Relaxed structures: P3121 GeO2(10-10) on Cmce BaSiN2(010)

3 cells of GeO2(10-10) on 2 of BaSiN2(010), with [0001] along [100]; the film is strained by +2.5% and −0.9% in the plane and −0.1% along its normal. The learned potential PET-MAD placed the film on the substrate, for up to three pairs of terminations. DFT then relaxed up to 6 Å on each side of the interface, with the rest of the substrate held and the rest of the film rigid, and the same atoms of each slab alone.

The strained slab of P3121 GeO2(10-10) alone (45 Ge and 90 O atoms), relaxed in r2SCAN+rVV10:
135
Lattice="5.5994 0 0 0 15.1482 0 0 0 33.6" pbc="T T F"
O 1.314 12.214 6.81
O 0.733 3.994 6.984
O 0.071 1.317 7.091
O 3.596 14.25 7.14
O 1.306 6.756 7.168
O 4.082 6.204 7.389
O 3.319 8.922 7.441
O 2.938 1.832 7.465
Ge 1.29 2.421 7.711
Ge 0.129 5.52 7.65
Ge 2.426 13.019 7.721
Ge 4.201 0.596 7.801
Ge 2.796 7.288 7.94
Ge 4.258 10.172 8.177
O 3.733 11.739 8.355
O 0.203 9.64 8.727
O 1.856 13.79 9.248
O 4.9 0.242 9.394
O 1.464 2.798 9.428
O 5.596 5.307 9.361
O 2.174 7.66 9.595
Ge 0.77 8.629 10.076
Ge 0.398 14.216 10.105
Ge 0.391 3.881 10.268
O 4.894 7.804 10.527
O 4.977 12.847 10.549
O 4.585 2.92 10.602
O 1.217 9.717 11.36
O 1.074 14.949 11.562
O 1.04 4.689 11.65
O 3.799 5.54 11.796
O 3.832 10.585 11.82
O 3.881 0.434 11.915
Ge 4.342 2.092 12.115
Ge 4.365 7.163 12.076
Ge 4.379 12.243 12.058
Ge 2.509 4.623 12.548
Ge 2.509 9.673 12.548
Ge 2.509 14.722 12.548
O 3.013 2.973 12.797
O 3.013 8.023 12.797
O 3.013 13.072 12.797
O 0.168 2.248 13.112
O 0.168 7.297 13.112
O 0.168 12.347 13.112
O 2.017 0.218 14.091
O 2.017 5.267 14.091
O 2.017 10.316 14.091
Ge 0.629 1.219 14.442
Ge 0.629 6.269 14.442
Ge 0.629 11.318 14.442
O 4.837 0.215 14.791
O 4.837 5.265 14.791
O 4.837 10.314 14.791
O 1.11 2.234 15.77
O 1.11 7.284 15.77
O 1.11 12.333 15.77
O 3.836 2.985 16.09
O 3.836 8.034 16.09
O 3.836 13.084 16.09
Ge 4.355 4.629 16.345
Ge 4.355 9.679 16.345
Ge 4.355 14.728 16.345
Ge 2.509 2.099 16.809
Ge 2.509 7.148 16.809
Ge 2.509 12.198 16.809
O 3.013 0.449 17.059
O 3.013 5.498 17.059
O 3.013 10.547 17.059
O 0.168 4.773 17.374
O 0.168 9.822 17.374
O 0.168 14.871 17.374
O 2.017 2.742 18.353
O 2.017 7.792 18.353
O 2.017 12.841 18.353
Ge 0.629 3.744 18.703
Ge 0.629 8.793 18.703
Ge 0.629 13.843 18.703
O 4.837 2.74 19.053
O 4.837 7.79 19.053
O 4.837 12.839 19.053
O 1.11 4.759 20.032
O 1.11 9.808 20.032
O 1.11 14.858 20.032
O 3.836 0.46 20.352
O 3.836 5.51 20.352
O 3.836 10.559 20.352
Ge 4.355 2.104 20.607
Ge 4.355 7.154 20.607
Ge 4.355 12.203 20.607
Ge 2.509 4.623 21.071
Ge 2.509 9.673 21.071
Ge 2.509 14.722 21.071
O 3.013 2.973 21.321
O 3.013 8.023 21.321
O 3.013 13.072 21.321
O 0.168 2.248 21.635
O 0.168 7.297 21.635
O 0.168 12.347 21.635
O 2.002 0.206 22.616
O 2.002 5.255 22.616
O 2.002 10.305 22.616
Ge 0.575 1.154 22.937
Ge 0.575 6.203 22.937
Ge 0.575 11.253 22.937
O 4.768 0.096 23.086
O 4.768 5.146 23.086
O 4.768 10.195 23.086
O 0.951 1.984 24.406
O 3.693 2.816 24.442
O 0.951 7.033 24.406
O 3.693 7.866 24.442
O 0.951 12.083 24.406
O 3.693 12.915 24.442
Ge 4.291 4.45 24.603
Ge 4.291 9.499 24.603
Ge 4.291 14.549 24.603
O 3.065 0.262 25.492
O 3.065 5.311 25.492
O 3.065 10.361 25.492
O 0.138 4.372 25.618
O 0.138 9.421 25.618
O 0.138 14.471 25.618
Ge 3.367 1.913 25.935
Ge 3.367 6.962 25.935
Ge 3.367 12.011 25.935
Ge 0.581 2.718 25.957
Ge 0.581 7.767 25.957
Ge 0.581 12.817 25.957
O 4.861 1.993 26.849
O 4.861 7.042 26.849
O 4.861 12.092 26.849
O 2.048 2.558 26.868
O 2.048 7.607 26.868
O 2.048 12.657 26.868

The interface (32 Ba, 45 Ge, 64 N, 90 O and 32 Si atoms), relaxed in r2SCAN+rVV10:
263
Lattice="5.5994 0 0 0 15.1482 0 0 0 56" pbc="T T F"
Ba 2.805 0.371 6.511
Ba 0.004 3.434 6.504
Ba 2.805 7.945 6.511
Ba 0.004 11.008 6.504
N 0 0.67 7.219
N 2.801 3.132 7.22
N 0 8.244 7.219
N 2.801 10.707 7.22
N 1.401 5.685 7.306
N 4.201 5.689 7.303
N 1.401 13.259 7.306
N 4.201 13.263 7.303
Si 2.802 4.818 7.785
Si 0.002 6.558 7.785
Si 2.802 12.392 7.785
Si 0.002 14.132 7.785
Si 0.003 1.087 8.945
Si 2.803 2.716 8.947
Si 0.003 8.661 8.945
Si 2.803 10.29 8.947
N 1.403 1.901 9.509
N 4.201 1.9 9.51
N 2.803 4.391 9.518
N 0.002 6.987 9.515
N 1.403 9.476 9.509
N 4.201 9.474 9.51
N 2.803 11.966 9.518
N 0.002 14.561 9.515
Ba 0.001 4.317 10.241
Ba 2.803 7.06 10.238
Ba 0.001 11.891 10.241
Ba 2.803 14.634 10.238
Ba 0 0.492 12.187
Ba 2.8 3.295 12.187
Ba 0 8.066 12.187
Ba 2.8 10.869 12.187
N 2.8 0.611 12.903
N 0 3.176 12.903
N 2.8 8.185 12.903
N 0 10.75 12.903
N 1.4 5.681 12.953
N 4.2 5.681 12.953
N 1.4 13.255 12.953
N 4.2 13.255 12.953
Si 0 4.85 13.497
Si 2.8 6.511 13.497
Si 0 12.424 13.497
Si 2.8 14.085 13.497
Si 2.8 1.063 14.618
Si 0 2.724 14.618
Si 2.8 8.637 14.618
Si 0 10.298 14.618
N 1.4 1.894 15.163
N 4.2 1.894 15.163
N 0 4.398 15.213
N 2.8 6.963 15.213
N 1.4 9.468 15.163
N 4.2 9.468 15.163
N 0 11.972 15.213
N 2.8 14.537 15.213
Ba 2.8 4.279 15.928
Ba 0 7.082 15.928
Ba 2.8 11.853 15.928
Ba 0 14.656 15.928
Ba 2.8 0.492 17.873
Ba 0 3.295 17.873
Ba 2.8 8.066 17.873
Ba 0 10.869 17.873
N 0 0.611 18.588
N 2.8 3.176 18.588
N 1.4 5.681 18.638
N 4.2 5.681 18.638
N 0 8.185 18.588
N 2.8 10.75 18.588
N 1.4 13.255 18.638
N 4.2 13.255 18.638
Si 2.8 4.85 19.183
Si 0 6.511 19.183
Si 2.8 12.424 19.183
Si 0 14.085 19.183
Si 0 1.063 20.303
Si 2.8 2.724 20.303
Si 0 8.637 20.303
Si 2.8 10.298 20.303
N 1.4 1.894 20.848
N 4.2 1.894 20.848
N 1.4 9.468 20.848
N 4.2 9.468 20.848
N 2.8 4.398 20.898
N 0 6.963 20.898
N 2.8 11.972 20.898
N 0 14.537 20.898
Ba 0 4.279 21.614
Ba 2.8 7.082 21.614
Ba 0 11.853 21.614
Ba 2.8 14.656 21.614
Ba 5.59 0.519 23.59
Ba 2.794 3.252 23.581
Ba 5.594 8.099 23.576
Ba 2.79 10.836 23.585
N 2.781 0.572 24.282
N 5.589 3.204 24.265
N 1.394 5.67 24.257
N 4.194 5.68 24.258
N 2.791 8.145 24.258
N 5.578 10.78 24.276
N 1.388 13.245 24.3
N 4.188 13.256 24.299
Si 5.591 4.879 24.847
Si 2.791 6.472 24.844
Si 5.584 12.446 24.877
Si 2.785 14.052 24.88
Si 2.78 1.019 26.021
Si 5.581 2.779 26.008
Si 2.782 8.572 25.999
Si 5.578 10.331 26.012
N 1.379 1.9 26.446
N 4.178 1.907 26.435
N 1.377 9.442 26.424
N 4.179 9.449 26.443
N 5.586 4.458 26.561
N 2.784 6.896 26.557
N 5.582 12.002 26.59
N 2.783 14.493 26.592
Ba 2.767 4.17 27.382
Ba 5.573 7.201 27.376
Ba 2.775 11.688 27.385
Ba 5.581 14.789 27.373
O 4.085 0.837 29.921
O 4.193 5.802 29.933
O 1.216 0.296 29.958
O 1.428 5.318 29.973
O 1.366 10.444 29.97
O 4.097 10.953 29.953
Ge 5.596 11.116 30.85
Ge 2.743 0.191 30.85
Ge 5.525 1.057 30.907
Ge 0.066 5.972 30.887
Ge 2.896 5.239 30.994
Ge 2.825 10.294 30.978
O 0.45 7.662 31.148
O 0.413 2.706 31.203
O 0.399 12.777 31.206
O 3.087 8.621 31.349
O 3.043 13.673 31.257
O 3.109 3.549 31.35
Ge 1.846 12.856 32.246
Ge 1.854 2.727 32.257
Ge 1.844 7.787 32.254
O 5.111 0.308 32.425
O 2.393 1.063 32.359
O 5.146 5.296 32.41
O 2.444 6.143 32.443
O 5.161 10.335 32.361
O 2.442 11.216 32.441
O 1.303 8.48 33.743
O 1.333 13.573 33.734
O 1.345 3.429 33.758
Ge 5.536 4.486 33.915
Ge 5.513 9.566 33.892
Ge 5.514 14.616 33.896
O 4.09 3.557 34.202
O 4.071 8.635 34.205
O 4.087 13.658 34.2
O 0.328 0.563 35.189
O 0.328 5.612 35.189
O 0.328 10.662 35.189
O 3.054 1.314 35.509
O 3.054 6.363 35.509
O 3.054 11.412 35.509
Ge 3.574 2.958 35.764
Ge 3.574 8.007 35.764
Ge 3.574 13.057 35.764
Ge 1.727 0.427 36.228
Ge 1.727 5.477 36.228
Ge 1.727 10.526 36.228
O 2.231 3.827 36.478
O 2.231 8.876 36.478
O 2.231 13.926 36.478
O 4.986 3.101 36.792
O 4.986 8.151 36.792
O 4.986 13.2 36.792
O 1.236 1.071 37.772
O 1.236 6.12 37.772
O 1.236 11.17 37.772
Ge 5.447 2.073 38.122
Ge 5.447 7.122 38.122
Ge 5.447 12.172 38.122
O 4.055 1.069 38.472
O 4.055 6.118 38.472
O 4.055 11.168 38.472
O 0.328 3.088 39.45
O 0.328 8.137 39.45
O 0.328 13.187 39.45
O 3.054 3.838 39.771
O 3.054 8.888 39.771
O 3.054 13.937 39.771
Ge 3.574 0.433 40.025
Ge 3.574 5.482 40.025
Ge 3.574 10.532 40.025
Ge 1.727 2.952 40.49
Ge 1.727 8.002 40.49
Ge 1.727 13.051 40.49
O 2.231 1.302 40.74
O 2.231 6.351 40.74
O 2.231 11.401 40.74
O 4.986 0.577 41.054
O 4.986 5.626 41.054
O 4.986 10.675 41.054
O 1.236 3.596 42.034
O 1.236 8.645 42.034
O 1.236 13.695 42.034
Ge 5.447 4.598 42.384
Ge 5.447 9.647 42.384
Ge 5.447 14.696 42.384
O 4.055 3.594 42.733
O 4.055 8.643 42.733
O 4.055 13.692 42.733
O 0.328 0.563 43.712
O 0.328 5.612 43.712
O 0.328 10.662 43.712
O 3.054 1.314 44.032
O 3.054 6.363 44.032
O 3.054 11.412 44.032
Ge 3.574 2.958 44.287
Ge 3.574 8.007 44.287
Ge 3.574 13.057 44.287
Ge 1.698 0.455 44.755
Ge 1.698 5.504 44.755
Ge 1.698 10.554 44.755
O 2.298 3.885 45.056
O 2.298 8.934 45.056
O 2.298 13.984 45.056
O 5.002 3.06 45.307
O 5.002 8.11 45.307
O 5.002 13.159 45.307
O 1.081 1.038 46.263
O 1.081 6.087 46.263
O 1.081 11.137 46.263
Ge 5.46 2.197 46.801
Ge 5.46 7.246 46.801
Ge 5.46 12.295 46.801
O 3.455 1.916 47.055
O 3.455 6.965 47.055
O 3.455 12.015 47.055
O 0.842 3.51 47.552
O 0.842 8.559 47.552
O 0.842 13.609 47.552
Ge 2.361 2.979 48.111
Ge 2.361 8.028 48.111
Ge 2.361 13.078 48.111
O 5.407 1.285 48.454
O 5.407 6.334 48.454
O 5.407 11.383 48.454
Ge 3.756 0.834 48.562
O 3.492 4.203 48.601
Ge 3.756 5.884 48.562
O 3.492 9.252 48.601
Ge 3.756 10.933 48.562
O 3.492 14.302 48.601
O 2.537 1.775 49.42
O 2.537 6.824 49.42
O 2.537 11.873 49.42

The strained slab of P3121 GeO2(10-10) alone (45 Ge and 90 O atoms), relaxed in r2SCAN+rVV10:
135
Lattice="5.5994 0 0 0 15.1482 0 0 0 33.6" pbc="T T F"
O 1.226 0.3 7.098
O 4.031 0.854 7.075
O 1.226 5.35 7.098
O 4.031 5.903 7.075
O 1.226 10.399 7.098
O 4.031 10.953 7.075
Ge 2.717 0.212 8.016
Ge 5.502 1.021 7.983
Ge 2.717 5.262 8.017
Ge 5.502 6.071 7.983
Ge 2.717 10.312 8.017
Ge 5.502 11.121 7.983
O 0.336 2.678 8.329
O 0.336 7.727 8.329
O 0.336 12.777 8.329
O 3.012 3.613 8.461
O 3.012 8.662 8.462
O 3.013 13.711 8.461
Ge 1.785 2.748 9.343
Ge 1.785 7.799 9.344
Ge 1.785 12.847 9.343
O 5.128 0.294 9.534
O 2.396 1.121 9.51
O 5.128 5.344 9.534
O 2.396 6.171 9.51
O 5.128 10.394 9.534
O 2.396 11.22 9.51
O 1.3 3.445 10.855
O 1.3 8.495 10.855
O 1.3 13.544 10.855
Ge 5.506 4.515 11.001
Ge 5.506 9.564 11.001
Ge 5.506 14.613 11.001
O 4.071 3.582 11.332
O 4.071 8.632 11.332
O 4.071 13.681 11.332
O 0.323 0.557 12.302
O 0.323 5.606 12.302
O 0.323 10.656 12.302
O 3.049 1.308 12.622
O 3.049 6.357 12.622
O 3.049 11.407 12.622
Ge 3.568 2.952 12.877
Ge 3.568 8.001 12.877
Ge 3.568 13.051 12.877
Ge 1.722 0.422 13.341
Ge 1.722 5.471 13.341
Ge 1.722 10.52 13.341
O 2.225 3.821 13.591
O 2.225 8.87 13.591
O 2.225 13.92 13.591
O 4.98 3.095 13.905
O 4.98 8.145 13.905
O 4.98 13.194 13.905
O 1.23 1.065 14.885
O 1.23 6.115 14.885
O 1.23 11.164 14.885
Ge 5.441 2.067 15.235
Ge 5.441 7.116 15.235
Ge 5.441 12.166 15.235
O 4.049 1.063 15.585
O 4.049 6.112 15.585
O 4.049 11.162 15.585
O 0.323 3.082 16.563
O 0.323 8.131 16.563
O 0.323 13.181 16.563
O 3.049 3.833 16.884
O 3.049 8.882 16.884
O 3.049 13.931 16.884
Ge 3.568 0.427 17.138
Ge 3.568 5.477 17.138
Ge 3.568 10.526 17.138
Ge 1.722 2.946 17.603
Ge 1.722 7.996 17.603
Ge 1.722 13.045 17.603
O 2.225 1.296 17.852
O 2.225 6.346 17.852
O 2.225 11.395 17.852
O 4.98 0.571 18.167
O 4.98 5.62 18.167
O 4.98 10.67 18.167
O 1.23 3.59 19.146
O 1.23 8.639 19.146
O 1.23 13.689 19.146
Ge 5.441 4.592 19.497
Ge 5.441 9.641 19.497
Ge 5.441 14.69 19.497
O 4.049 3.588 19.846
O 4.049 8.637 19.846
O 4.049 13.687 19.846
O 0.323 0.557 20.825
O 0.323 5.606 20.825
O 0.323 10.656 20.825
O 3.049 1.308 21.145
O 3.049 6.357 21.145
O 3.049 11.407 21.145
Ge 3.568 2.952 21.4
Ge 3.568 8.001 21.4
Ge 3.568 13.051 21.4
Ge 1.692 0.449 21.868
Ge 1.692 5.498 21.868
Ge 1.692 10.548 21.868
O 2.292 3.879 22.169
O 2.292 8.929 22.169
O 2.292 13.978 22.169
O 4.996 3.054 22.42
O 4.996 8.104 22.42
O 4.996 13.153 22.42
O 1.075 1.032 23.376
O 1.075 6.082 23.376
O 1.075 11.131 23.376
Ge 5.454 2.191 23.914
Ge 5.454 7.24 23.914
Ge 5.454 12.289 23.914
O 3.449 1.91 24.168
O 3.449 6.96 24.168
O 3.449 12.009 24.168
O 0.837 3.504 24.665
O 0.837 8.553 24.665
O 0.837 13.603 24.665
Ge 2.356 2.973 25.224
Ge 2.356 8.023 25.224
Ge 2.356 13.072 25.224
O 5.401 1.279 25.567
O 5.401 6.328 25.567
O 5.401 11.378 25.567
Ge 3.751 0.828 25.675
O 3.486 4.197 25.714
Ge 3.751 5.878 25.675
O 3.486 9.246 25.714
Ge 3.751 10.927 25.675
O 3.486 14.296 25.714
O 2.531 1.769 26.533
O 2.531 6.818 26.533
O 2.531 11.868 26.533
